Relaxed point defects in NiGe (Pnma)

Each is one defect in a periodic cell, named by the atoms that it adds and removes. Nearby atoms may have rearranged, and its site needn't be the most stable one. Unless it was free, the lattice is the bulk crystal's, which may come from another functional.

One Ni vacancy (Ge32Ni31), relaxed in r2SCAN:
63
Lattice="5.3174 -6.8862 5.8068 -5.3174 -6.8862 5.8068 -5.3174 -6.8862 -5.8068" pbc="T T T"
Ge -4.316 -6.025 -2.457
Ge -4.28 -9.492 -2.388
Ni -8.011 -11.201 -1.79
Ni -2.655 -11.242 -1.767
Ni -2.686 -7.745 -1.785
Ni -2.686 -4.306 -1.785
Ni -5.346 -11.197 -1.106
Ni -5.339 -7.757 -1.122
Ge -6.967 -12.912 -0.494
Ge -6.977 -9.475 -0.506
Ge -1.649 -9.484 -0.498
Ge -1.647 -6.025 -0.492
Ge -1.649 -2.567 -0.498
Ge -1.476 -12.912 -0.372
Ge -3.66 -11.199 0.493
Ge -3.67 -7.743 0.494
Ni -5.29 -12.912 1.125
Ni -5.288 -9.478 1.102
Ni 0.025 -9.524 1.131
Ni 0.026 -6.025 1.129
Ni 0.025 -2.527 1.131
Ni -7.937 -12.912 1.776
Ni -2.627 -12.912 1.784
Ni -2.62 -9.471 1.782
Ni -2.627 -6.025 1.795
Ge -6.327 -14.64 2.408
Ge -1.001 -14.562 2.388
Ge -1.001 -11.262 2.388
Ge -6.327 -11.184 2.408
Ge -1.007 -7.764 2.409
Ge -1.007 -4.287 2.409
Ge -4.29 -16.331 3.381
Ge -4.314 -12.912 3.411
Ge -4.29 -9.493 3.381
Ge 1.037 -9.445 3.419
Ge -4.314 -6.025 3.416
Ge 1.019 -6.025 3.411
Ni -2.677 -14.62 4.019
Ni -2.677 -11.203 4.019
Ni -2.693 -7.736 4.017
Ni 2.662 -7.695 4.04
Ni -5.333 -18.033 4.659
Ni -5.348 -14.642 4.698
Ni -5.348 -11.181 4.698
Ni -0.022 -11.18 4.685
Ni -5.333 -7.79 4.659
Ni -0.028 -7.74 4.7
Ge -1.642 -12.912 5.326
Ge -1.66 -9.462 5.301
Ge -3.714 -18.117 6.33
Ge -3.682 -14.64 6.315
Ge -3.682 -11.183 6.315
Ge 1.648 -11.194 6.301
Ge -3.714 -7.706 6.33
Ge 1.657 -7.738 6.299
Ni 0.033 -12.912 6.925
Ni 0.029 -9.459 6.909
Ni -2.634 -16.354 7.586
Ni -2.625 -12.912 7.602
Ni -2.634 -9.469 7.586
Ni 2.697 -9.466 7.589
Ge -1.007 -14.641 8.206
Ge -1.007 -11.182 8.206

One Ge vacancy (Ge31Ni32), relaxed in r2SCAN:
63
Lattice="5.3174 -6.8862 5.8068 -5.3174 -6.8862 5.8068 -5.3174 -6.8862 -5.8068" pbc="T T T"
Ge -4.326 -9.426 -2.391
Ni -8.017 -11.194 -1.77
Ni -2.698 -11.172 -1.802
Ni -2.698 -7.786 -1.767
Ni -2.698 -4.265 -1.767
Ni -5.354 -11.188 -1.113
Ni -5.411 -7.794 -1.082
Ge -1.707 -6.025 -0.564
Ge -6.982 -12.912 -0.464
Ge -1.658 -12.912 -0.538
Ge -6.978 -9.49 -0.472
Ge -1.645 -9.465 -0.497
Ge -1.645 -2.586 -0.497
Ge -3.661 -11.195 0.489
Ge -3.69 -7.758 0.466
Ni -5.273 -12.912 1.108
Ni -0.028 -12.912 1.066
Ni -5.294 -9.514 1.142
Ni 0.012 -9.447 1.121
Ni -0.019 -6.025 1.093
Ni 0.012 -2.604 1.121
Ni -7.997 -12.912 1.798
Ni -2.612 -12.912 1.779
Ni -2.612 -9.496 1.789
Ni -2.652 -6.025 1.778
Ge -6.361 -14.59 2.427
Ge -6.361 -11.234 2.427
Ge -1.033 -7.739 2.413
Ge -1.033 -4.311 2.413
Ge -0.926 -14.575 2.458
Ge -0.926 -11.248 2.458
Ge -4.299 -16.33 3.399
Ge -4.286 -12.912 3.396
Ge -4.299 -9.493 3.399
Ge 0.991 -9.511 3.415
Ge -4.313 -6.025 3.4
Ge 0.998 -6.025 3.39
Ni -2.67 -14.633 4.027
Ni -2.67 -11.19 4.027
Ni 2.62 -7.765 4.004
Ni -2.7 -7.743 4.037
Ni -5.346 -18.058 4.67
Ni -5.337 -14.615 4.698
Ni -5.337 -11.208 4.698
Ni -0.094 -11.143 4.724
Ni -5.346 -7.765 4.67
Ni -0.036 -7.749 4.694
Ge -1.611 -12.912 5.298
Ge -1.661 -9.447 5.335
Ge -3.671 -14.625 6.312
Ge -3.671 -11.198 6.312
Ge 1.628 -11.179 6.273
Ge 1.657 -7.742 6.296
Ge -3.725 -18.106 6.351
Ge -3.725 -7.717 6.351
Ni 0.034 -12.912 6.918
Ni 0.023 -9.423 6.949
Ni -2.656 -16.377 7.6
Ni -2.627 -12.912 7.598
Ni -2.656 -9.446 7.6
Ni 2.706 -9.441 7.596
Ge -1.017 -14.653 8.198
Ge -1.017 -11.17 8.198
